Relaxed point defects in Nb9VO25 (I-4)

Each is one defect in a periodic cell, named by the atoms that it adds and removes. Nearby atoms may have rearranged, and its site needn't be the most stable one. Unless it was free, the lattice is the bulk crystal's, which may come from another functional.

N in place of one O atom (NNb27O74V3, atomic moments summing to 0.7 μB), loosely relaxed in r2SCAN:
105
Lattice="0 0 -11.4536 7.8941 -7.8941 -5.7268 -7.8941 -7.8941 -5.7268" pbc="T T T"
O 0.806 -13.949 -19.123
O -2.795 -12.31 -19.073
Nb 1.695 -12.318 -19.09
O -0.158 -11.353 -19.121
Nb -1.813 -10.621 -19.138
Nb 0.011 -15.761 -19.023
O 1.778 -11.812 -17.183
O 4.425 -10.718 -17.202
O -2.328 -10.366 -17.199
Nb -4.437 -9.563 -17.203
O 0.832 -9.073 -17.207
O -6.018 -8.582 -17.195
O 3.53 -8.051 -17.158
Nb 2.781 -9.71 -17.149
O -2.794 -12.311 -15.256
Nb 1.692 -12.318 -15.256
O -0.158 -11.353 -15.319
Nb -1.813 -10.621 -15.319
O 2.482 -10.19 -15.277
O -3.923 -9.668 -15.285
O -1.184 -8.694 -15.262
O 1.212 -7.086 -15.251
O 3.927 -6.093 -15.285
O -2.491 -5.593 -15.275
Nb 0.01 -15.767 -15.189
O 0.806 -13.949 -15.19
V 0.012 -7.89 -14.328
O 1.804 -11.749 -13.381
O 4.44 -10.665 -13.391
O -2.305 -10.37 -13.381
Nb -4.439 -9.563 -13.384
O 0.813 -9.077 -13.394
O -6.042 -8.662 -13.374
O 3.472 -8.017 -13.364
O -3.435 -7.746 -13.356
O 6.079 -7.047 -13.382
O -0.794 -6.7 -13.397
Nb 4.449 -6.19 -13.385
O 2.315 -5.394 -13.379
O -4.446 -5.122 -13.387
O -1.78 -3.991 -13.378
Nb 2.763 -9.684 -13.343
Nb -2.733 -6.078 -13.339
O -0.175 -11.427 -11.485
Nb -1.82 -10.638 -11.501
O -3.906 -9.663 -11.467
O 3.922 -6.092 -11.465
O -2.489 -5.615 -11.452
Nb 1.819 -5.156 -11.499
O 0.141 -4.488 -11.484
Nb -1.677 -3.483 -11.452
O -0.82 -1.895 -11.456
N 0.814 -13.94 -11.43
O -2.815 -12.307 -11.435
Nb 1.731 -12.252 -11.446
O 2.502 -10.125 -11.448
O -1.16 -8.722 -11.439
O 1.214 -7.095 -11.428
O 2.716 -3.404 -11.444
Nb 0.007 -0.016 -11.374
V 0.015 -7.898 -10.501
O 4.443 -10.663 -9.564
O -2.306 -10.366 -9.562
Nb -4.439 -9.565 -9.568
O 0.816 -9.075 -9.554
O -6.044 -8.663 -9.559
O 6.079 -7.05 -9.56
O -0.799 -6.709 -9.578
Nb 4.451 -6.191 -9.565
O 2.318 -5.393 -9.561
O -4.447 -5.117 -9.573
O 1.809 -11.748 -9.528
Nb 2.765 -9.687 -9.499
O 3.473 -8.018 -9.5
O -3.44 -7.743 -9.526
Nb -2.736 -6.076 -9.513
O -1.779 -3.989 -9.539
O -0.085 -0.213 -9.511
Nb 1.823 -5.141 -7.68
O 0.15 -4.455 -7.655
O 2.486 -10.191 -7.62
O -3.922 -9.666 -7.65
O -1.178 -8.696 -7.61
O 1.216 -7.087 -7.62
O 3.933 -6.093 -7.642
O -2.488 -5.594 -7.629
Nb -1.675 -3.444 -7.627
O 2.769 -3.434 -7.617
O -0.802 -1.851 -7.56
V 0.028 -7.895 -6.69
O -0.776 -6.699 -5.753
O -4.488 -5.198 -5.756
O -3.414 -7.753 -5.713
O 6.134 -6.979 -5.732
Nb 4.451 -6.199 -5.747
Nb -2.701 -6.093 -5.699
O 2.321 -5.414 -5.744
O -1.812 -3.998 -5.731
O -0.032 -0.065 -5.704
Nb 1.821 -5.144 -3.866
O 0.149 -4.454 -3.864
O -0.798 -1.849 -3.857
Nb -1.674 -3.445 -3.82
O 2.767 -3.434 -3.815
O -0.087 -0.19 -1.888

N in place of one O atom (NNb27O74V3, charge +2, atomic moments summing to 0.7 μB), loosely relaxed in r2SCAN:
105
Lattice="0 0 -11.4536 7.8941 -7.8941 -5.7268 -7.8941 -7.8941 -5.7268" pbc="T T T"
Nb -0.046 -15.729 -19.16
Nb 1.673 -12.334 -19.061
O -0.327 -11.542 -19.071
O 0.879 -13.992 -19.046
O -3.473 -12.059 -18.518
O 1.742 -11.793 -17.173
O 4.43 -10.732 -17.211
O -2.228 -10.252 -17.16
Nb -4.371 -9.467 -17.182
O -6.138 -9.059 -17.181
O 0.833 -9.04 -17.207
Nb 2.767 -9.725 -17.126
O 3.504 -8.061 -17.084
O 0.769 -13.95 -15.303
O -2.757 -12.36 -15.344
Nb 1.67 -12.355 -15.274
Nb -1.802 -10.64 -15.278
O 2.464 -10.237 -15.266
O -3.994 -9.786 -15.291
O -7.743 -7.954 -15.29
O 1.172 -7.074 -15.295
O -2.468 -5.574 -15.274
O -0.144 -11.346 -15.25
O -1.181 -8.704 -15.203
O 3.998 -6.018 -15.243
V 0.021 -7.876 -14.315
O 4.41 -10.776 -13.408
O -2.31 -10.387 -13.366
O 0.884 -9.032 -13.369
O 3.594 -8.157 -13.408
O -3.455 -7.743 -13.413
O 6.13 -6.769 -13.397
O -0.802 -6.695 -13.382
Nb 4.312 -6.411 -13.36
Nb -2.741 -6.067 -13.35
O 2.274 -5.555 -13.395
O -4.442 -5.094 -13.361
O -1.752 -4.003 -13.363
O 1.784 -11.819 -13.347
Nb 2.725 -9.847 -13.312
Nb -4.46 -9.523 -13.344
O -6.095 -8.737 -13.324
N 3.463 -3.738 -12.005
O -2.799 -12.35 -11.471
O -0.165 -11.387 -11.494
Nb -1.837 -10.663 -11.485
O -3.896 -9.676 -11.451
O -2.427 -5.59 -11.46
Nb 1.839 -5.22 -11.486
O 0.329 -4.219 -11.494
Nb -1.675 -3.47 -11.455
O -0.935 -1.783 -11.468
O 0.893 -14.027 -11.403
Nb 1.64 -12.359 -11.407
O 2.489 -10.218 -11.429
O -1.214 -8.731 -11.387
O 1.179 -7.058 -11.447
O 3.905 -6.284 -11.431
V -0.012 -7.901 -10.496
Nb -4.446 -9.561 -9.551
O 0.822 -9.071 -9.582
O -6.04 -8.688 -9.619
O -3.406 -7.746 -9.58
O -0.785 -6.708 -9.556
O 2.359 -5.273 -9.581
O -4.45 -5.129 -9.588
O -1.733 -3.988 -9.558
O 1.733 -11.809 -9.519
O 4.436 -10.696 -9.538
O -2.348 -10.532 -9.517
Nb 2.756 -9.722 -9.482
O 3.446 -8.053 -9.464
O 6.078 -7.108 -9.469
Nb 4.464 -6.228 -9.534
Nb -2.746 -6.07 -9.53
O -3.867 -9.528 -7.66
O -1.102 -8.735 -7.704
Nb 1.857 -5.073 -7.652
O -0.976 -1.727 -7.664
Nb -1.817 -10.509 -7.64
O 2.435 -10.204 -7.609
O -7.661 -7.921 -7.646
O 1.223 -7.034 -7.611
O 3.913 -6.115 -7.637
O -2.48 -5.582 -7.641
O 0.181 -4.361 -7.636
O 2.839 -3.453 -7.573
Nb -1.659 -3.435 -7.644
V 0.05 -7.86 -6.7
O 6.108 -7.058 -5.777
O -0.846 -6.739 -5.788
O 0.021 -0.08 -5.752
O -3.526 -7.693 -5.698
Nb 4.451 -6.222 -5.742
Nb -2.766 -6.004 -5.712
O 2.338 -5.413 -5.725
O -4.434 -5.06 -5.732
O -1.782 -3.968 -5.736
Nb 1.815 -5.13 -3.854
O 0.152 -4.425 -3.867
Nb -0.002 -0.008 -3.88
Nb -1.673 -3.449 -3.806
O -0.822 -1.824 -3.753
O 2.768 -3.442 -3.718
Nb -0.019 -0.045 -0.072

N in place of one O atom (NNb54O149V6, charge -1), loosely relaxed in r2SCAN:
210
Lattice="7.8941 7.8941 9.5446 -7.8941 7.8941 9.5446 0 -15.7882 3.8179" pbc="T T T"
Nb 0 -0.001 0.013
O -0.114 0.056 1.914
O -0.158 -11.357 3.788
O 0.083 -4.519 3.79
Nb -1.651 -3.456 3.83
O -0.773 -1.844 3.831
O 1.852 -0.724 3.793
Nb 0.076 -0.015 3.816
O -1.836 0.804 3.81
O 0.792 1.857 3.835
O 1.188 -7.167 3.855
V 0 -7.913 4.785
O 1.783 -11.81 5.73
O 0.8 -9.117 5.723
O -0.806 -6.694 5.701
O 2.296 -5.469 5.729
O -1.793 -3.977 5.731
O -0.101 0.048 5.721
O -3.976 1.776 5.727
O 1.784 3.985 5.734
Nb -2.728 -6.087 5.762
O -0.151 -11.337 7.609
Nb -1.821 -10.644 7.595
O 2.489 -10.208 7.649
O 3.915 -6.113 7.636
O -2.48 -5.58 7.647
Nb 1.813 -5.165 7.592
O 0.15 -4.449 7.606
Nb -1.683 -3.454 7.643
O 2.767 -3.452 7.647
O -3.449 -2.776 7.626
O -0.792 -1.841 7.639
Nb 3.453 -1.689 7.607
O 1.832 -0.803 7.571
Nb 0.003 -0.002 7.622
Nb -3.453 1.683 7.626
O 0.812 1.832 7.645
O -5.581 2.475 7.632
O 3.454 2.785 7.618
Nb 1.686 3.452 7.647
O -0.156 4.438 7.606
Nb -1.818 5.151 7.593
O 2.479 5.582 7.648
O -3.919 6.112 7.638
O -2.782 -12.331 7.661
Nb 1.691 -12.332 7.65
O -1.203 -8.696 7.665
O 1.186 -7.104 7.673
O -4.444 -0.156 7.664
O 4.434 0.158 7.685
O -1.842 0.804 7.67
Nb 5.155 1.817 7.674
O -2.781 3.453 7.653
V -0.009 -7.904 8.6
O 4.448 -10.668 9.535
O -2.317 -10.369 9.535
Nb -4.441 -9.582 9.538
O 0.8 -9.098 9.528
O -0.805 -6.702 9.528
Nb 4.44 -6.211 9.536
O 2.311 -5.418 9.533
O -4.443 -5.116 9.527
O -1.78 -3.981 9.545
Nb 6.074 -2.742 9.512
O 3.971 -1.789 9.536
O 0.003 -0.001 9.538
O -3.987 1.785 9.543
Nb -6.08 2.732 9.518
O 1.778 3.985 9.546
O 4.445 5.124 9.519
O -2.31 5.41 9.53
Nb -4.442 6.207 9.548
O 0.801 6.697 9.52
Nb 2.74 -9.712 9.584
O 3.453 -8.049 9.572
O -3.457 -7.739 9.573
Nb -2.739 -6.078 9.58
O 5.113 -4.445 9.566
O -5.415 -2.319 9.552
O 5.417 2.319 9.554
O -5.128 4.445 9.56
Nb 6.211 4.443 9.561
Nb 2.741 6.082 9.583
O 7.103 6.055 9.569
O -6.063 7.093 9.59
O 3.452 7.744 9.57
O 3.901 -6.11 11.447
Nb 1.814 -5.157 11.415
O 0.151 -4.442 11.424
O -3.455 -2.786 11.432
O 5.572 -2.482 11.443
Nb 3.446 -1.685 11.436
O -7.096 -1.209 11.416
O 1.83 -0.806 11.437
Nb -0.01 0.004 11.446
O -1.843 0.807 11.441
O 7.085 1.188 11.429
Nb -3.463 1.692 11.444
O -5.593 2.435 11.433
O 3.447 2.776 11.419
O -0.155 4.44 11.425
Nb -1.816 5.162 11.413
O -3.882 6.127 11.432
O -1.198 -8.698 11.477
O 1.189 -7.095 11.477
O -2.478 -5.578 11.462
O -6.114 -3.918 11.457
Nb -1.687 -3.451 11.462
O 2.772 -3.453 11.473
Nb -5.158 -1.818 11.488
O -0.806 -1.834 11.463
O -4.433 -0.163 11.47
O 4.434 0.152 11.47
O 0.801 1.837 11.462
Nb 5.15 1.815 11.491
O -2.782 3.455 11.476
Nb 1.684 3.453 11.464
O 6.097 3.917 11.458
O 2.482 5.579 11.462
O -1.185 7.091 11.478
O 1.199 8.693 11.474
V -0.004 -7.897 12.409
V 0.009 7.893 12.414
O 6.053 -7.084 13.294
O -0.803 -6.701 13.339
Nb 4.443 -6.203 13.349
O -4.44 -5.11 13.341
Nb 6.079 -2.733 13.325
Nb -6.078 2.78 13.326
O 4.452 5.114 13.344
Nb -4.44 6.141 13.35
O 0.812 6.698 13.339
O -0.783 9.097 13.339
O -4.437 10.686 13.348
O -3.458 -7.734 13.366
O -7.08 -6.064 13.381
Nb -2.74 -6.075 13.398
O 2.309 -5.415 13.351
Nb -6.209 -4.443 13.377
O 5.109 -4.437 13.379
O -1.777 -3.978 13.36
O -5.414 -2.315 13.37
O 3.973 -1.78 13.356
O 6.697 -0.814 13.379
O 0.001 0.004 13.36
O -3.994 1.765 13.36
O 5.382 2.306 13.371
O 1.785 3.975 13.364
N -5.18 4.456 13.401
O -2.311 5.414 13.353
Nb 2.762 6.067 13.399
O 3.45 7.74 13.389
O -3.422 8.077 13.396
Nb 4.466 9.56 13.351
Nb -2.728 9.715 13.4
O 2.305 10.375 13.355
Nb 1.818 -5.159 15.237
O 0.157 -4.439 15.241
O -3.454 -2.788 15.25
O -0.154 4.435 15.245
Nb -1.816 5.151 15.235
Nb 1.821 10.628 15.238
O 3.921 -6.114 15.266
O -2.473 -5.575 15.277
O 2.779 -3.454 15.29
Nb -1.688 -3.45 15.279
O 5.575 -2.482 15.261
Nb -5.163 -1.818 15.309
O -0.806 -1.832 15.275
Nb 3.448 -1.686 15.259
O 1.83 -0.808 15.259
O -4.429 -0.165 15.31
Nb -0.007 0.002 15.27
O 4.436 0.151 15.298
O -1.841 0.809 15.256
Nb -3.464 1.685 15.257
O 0.805 1.834 15.285
O 3.452 2.774 15.266
Nb 1.694 3.448 15.283
O -2.787 3.453 15.288
O 2.482 5.575 15.283
O -3.881 6.135 15.284
O -1.187 7.089 15.295
O 1.194 8.692 15.301
O -2.471 10.218 15.289
O 0.16 11.348 15.255
Nb -1.68 12.336 15.288
O 2.779 12.335 15.294
V 0 7.89 16.231
O -1.764 -3.955 17.185
O 3.973 -1.778 17.178
O -0.006 0 17.182
O 1.778 3.979 17.185
O -2.311 5.407 17.174
Nb 2.739 6.075 17.215
O 0.799 6.691 17.159
O -0.805 9.085 17.159
O -1.775 11.811 17.19
O -0.795 -1.836 19.113
O 1.837 -0.804 19.077
Nb 0.001 -0.001 19.096
O -1.836 0.803 19.084
O 0.805 1.835 19.101
Nb 1.685 3.451 19.101
O -0.158 4.436 19.067
O -1.203 7.089 19.109
O 1.176 8.685 19.098
O 0.15 11.342 19.076
V -0.008 7.887 20.041
O 0.01 0.001 21.004

One O vacancy (Nb27O74V3, net moment 0.4 μB), relaxed in r2SCAN:
104
Lattice="0 0 -11.4544 7.895 7.895 -5.7272 0 -15.7901 11.4544" pbc="T T T"
Nb 6.232 4.471 -13.358
O 7.06 6.083 -13.375
O 6.966 1.178 -11.572
O 4.38 0.228 -11.428
Nb 5.059 1.904 -11.408
O 3.377 2.834 -11.378
O 6.126 3.946 -11.435
O 3.905 -1.784 -9.541
O 6.687 -0.836 -9.528
O 5.44 2.312 -9.534
Nb 6.435 4.403 -9.533
O 7.123 6.061 -9.548
V 7.86 -0.024 -8.613
Nb 0.018 0.017 -7.768
Nb 1.814 -5.13 -7.654
O 4.329 0.228 -7.681
Nb 4.968 1.905 -7.661
O 7.879 7.874 -7.669
O 0.157 -4.412 -7.642
O 2.744 -3.419 -7.591
O 5.541 -2.447 -7.632
Nb 3.431 -1.673 -7.625
O 1.802 -0.816 -7.607
O 3.382 2.865 -7.638
O 6.147 3.914 -7.643
O 7.003 1.098 -7.546
O 5.471 2.208 -5.753
O 6.047 -7.092 -5.742
Nb 4.468 -6.085 -5.736
O 2.344 -5.422 -5.728
O 5.149 -4.431 -5.724
O 7.704 -3.375 -5.708
Nb 6.117 -2.485 -5.72
O 3.965 -1.725 -5.712
Nb 6.186 4.442 -5.723
O 7.155 5.991 -5.734
O 6.717 -0.744 -5.629
V 7.406 1.004 -5.612
O 3.384 2.84 -3.96
O 7.885 -7.901 -3.857
O 1.783 -0.82 -3.868
O 6.885 1.257 -3.874
O 2.509 -10.204 -3.83
O 1.094 -7 -3.774
O 3.912 -6.092 -3.806
Nb 1.93 -5.15 -3.824
O 0.231 -4.433 -3.832
O 2.762 -3.424 -3.803
O 5.504 -2.475 -3.799
Nb 3.425 -1.634 -3.815
O 6.059 3.967 -3.812
O 4.307 0.2 -3.701
Nb 5.116 1.823 -3.708
O 0.822 -9.079 -2.014
O 1.774 -11.812 -1.905
O 4.446 -10.643 -1.857
Nb 2.772 -9.727 -1.882
O 3.448 -8.064 -1.895
O 6.054 -7.062 -1.932
Nb 4.439 -6.239 -1.896
O 2.324 -5.399 -1.891
O 5.077 -4.463 -1.861
O 7.634 -3.483 -1.947
Nb 5.961 -2.747 -1.917
O 3.919 -1.777 -1.883
O 6.776 -0.894 -1.926
O 5.284 2.394 -1.872
V 7.865 0.025 -0.991
O 0.752 -13.923 -0.018
Nb 1.571 -12.303 -0.008
O 2.416 -10.143 0.028
O 7.82 -7.857 -0.034
O 3.879 -6.109 0.018
Nb 1.917 -5.068 0.005
O 0.085 -4.752 0.02
O 2.615 -3.348 0.009
O 5.519 -2.469 0.012
Nb 3.419 -1.559 0.018
O 1.821 -0.725 -0.003
O 1.161 -7.066 0.095
O 1.735 -11.728 1.909
O 4.553 -10.664 1.919
Nb 2.964 -9.848 1.912
O 3.382 -8.086 1.912
O 6.018 -7.127 1.928
Nb 4.414 -6.264 1.936
O 2.328 -5.363 1.926
O 5.101 -4.494 1.919
O 7.676 -3.444 1.899
Nb 6.012 -2.786 1.904
O 0.81 -13.932 3.789
Nb 1.53 -12.254 3.82
O 2.418 -10.141 3.774
O 1.119 -7.03 3.796
O 3.908 -6.115 3.82
O 4.469 -10.684 5.648
Nb 7.807 -7.884 5.596
O 1.699 -11.77 5.696
Nb 2.733 -9.664 5.733
O 0.859 -8.991 5.699
O 3.496 -8.074 5.754
Nb 0.014 -15.715 7.503
O 0.788 -13.924 7.637
Nb 1.68 -12.291 7.618
